Relaxed structures: C2/m BiSe2(100) on F-43m ZnTe(110)

1 cell of BiSe2(100) on 2 of ZnTe(110), with [010] along [1-10]; the film is strained by +3.4% and +0.3% in the plane and −1.2% along its normal. The learned potential PET-MAD placed the film on the substrate, for up to three pairs of terminations. DFT then relaxed up to 6 Å on each side of the interface, with the rest of the substrate held and the rest of the film rigid, and the same atoms of each slab alone.

The interface (16 Bi, 32 Se, 18 Te and 18 Zn atoms), relaxed in r2SCAN+rVV10:
84
Lattice="4.303 0 0 0 12.1707 0 0 0 60.48" pbc="T T F"
Te 2.148 4.4 7.771
Te 2.148 10.485 7.771
Zn 4.298 5.62 8.499
Zn 4.298 11.705 8.499
Zn 2.15 3.059 10.031
Zn 2.15 9.144 10.031
Te 4.3 1.528 10.136
Te 4.3 7.613 10.136
Te 2.152 4.547 12.24
Te 2.152 10.633 12.24
Zn 0.001 6.075 12.283
Zn 0.001 12.16 12.283
Te 0 1.521 14.406
Zn 2.151 3.043 14.406
Te 0 7.607 14.406
Zn 2.151 9.128 14.406
Zn 0 0 16.557
Te 2.151 4.564 16.557
Zn 0 6.085 16.557
Te 2.151 10.649 16.557
Te 0 1.521 18.709
Zn 2.151 3.043 18.709
Te 0 7.607 18.709
Zn 2.151 9.128 18.709
Zn 0.002 6.044 20.836
Te 2.147 10.661 20.846
Zn 4.295 0.019 20.86
Te 2.152 4.548 20.875
Zn 2.179 9.031 22.907
Te 4.271 1.6 22.971
Te 0.023 7.539 22.999
Zn 2.118 3.124 23.117
Zn 4.268 12.079 24.943
Te 2.153 10.551 25.013
Te 2.163 4.622 25.325
Zn 0.006 6.354 25.351
Se 0.845 1.008 26.925
Se 4.217 7.439 27.496
Bi 0.178 3.513 27.69
Bi 2.099 9.369 27.888
Se 4.112 11.477 28.63
Se 2.34 2.675 29.387
Se 3.106 4.674 30.477
Se 3.173 9.831 30.617
Bi 1.275 11.771 31.431
Se 0.948 6.952 32.025
Bi 1.021 4.276 32.579
Se 3.176 1.308 32.672
Se 1.02 10.552 33.813
Bi 3.171 7.589 33.912
Se 3.175 4.938 34.488
Bi 3.17 0.026 35.066
Se 1.023 2.029 35.408
Se 1.026 7.416 36.023
Se 1.022 9.546 37.045
Se 1.019 2.764 37.654
Bi 3.174 4.766 37.994
Se 3.174 12.029 38.581
Bi 3.172 9.379 39.157
Se 1.024 6.411 39.251
Se 3.172 3.484 40.391
Bi 1.02 0.521 40.491
Se 1.024 10.041 41.066
Bi 1.018 5.129 41.644
Se 3.175 7.132 41.986
Se 3.177 0.348 42.601
Se 3.174 2.478 43.623
Se 3.171 7.867 44.232
Bi 1.022 9.869 44.572
Se 1.022 4.961 45.16
Bi 1.021 2.311 45.736
Se 3.176 11.514 45.829
Se 1.02 8.587 46.97
Bi 3.171 5.623 47.069
Se 3.138 2.945 47.609
Bi 3.197 10.311 48.298
Se 1.034 0.108 48.656
Se 1.039 5.304 49.155
Se 0.488 7.441 50.167
Se 0.996 1.238 50.762
Bi 3.113 3.301 50.962
Se 3.491 9.92 51.605
Bi 2.7 7.542 51.994
Se 0.977 3.847 52.715

The strained slab of C2/m BiSe2(100) alone (16 Bi and 32 Se atoms), relaxed in r2SCAN+rVV10:
48
Lattice="4.303 0 0 0 12.1707 0 0 0 40.32" pbc="T T F"
Se 3.589 5.802 7.374
Bi 2.632 3.169 8.327
Se 1.501 0.342 8.422
Bi 1.698 6.691 9.196
Se 3.441 8.871 9.186
Se 0.429 2.014 9.674
Se 3.023 4.612 10.759
Se 3.218 9.739 11.369
Bi 1.14 11.731 11.695
Se 0.991 6.951 12.385
Bi 1.001 4.256 12.883
Se 3.156 1.289 12.976
Se 1 10.533 14.117
Bi 3.151 7.569 14.216
Se 3.155 4.918 14.792
Bi 3.15 0.006 15.37
Se 1.003 2.01 15.712
Se 1.006 7.396 16.327
Se 1.002 9.526 17.349
Se 0.999 2.744 17.958
Bi 3.154 4.747 18.298
Se 3.154 12.009 18.885
Bi 3.152 9.359 19.462
Se 1.004 6.391 19.555
Se 3.152 3.465 20.695
Bi 1 0.501 20.795
Se 1.004 10.021 21.37
Bi 0.999 5.109 21.948
Se 3.155 7.112 22.291
Se 3.157 0.328 22.906
Se 3.154 2.458 23.928
Se 3.151 7.847 24.536
Bi 1.002 9.85 24.877
Se 1.002 4.941 25.464
Bi 1.001 2.291 26.04
Se 3.156 11.494 26.133
Se 1 8.567 27.274
Bi 3.151 5.604 27.373
Se 3.118 2.925 27.913
Bi 3.177 10.291 28.602
Se 1.014 0.088 28.96
Se 1.019 5.284 29.46
Se 0.468 7.421 30.471
Se 0.976 1.218 31.066
Bi 3.093 3.281 31.266
Se 3.471 9.9 31.909
Bi 2.68 7.523 32.298
Se 0.957 3.827 33.019
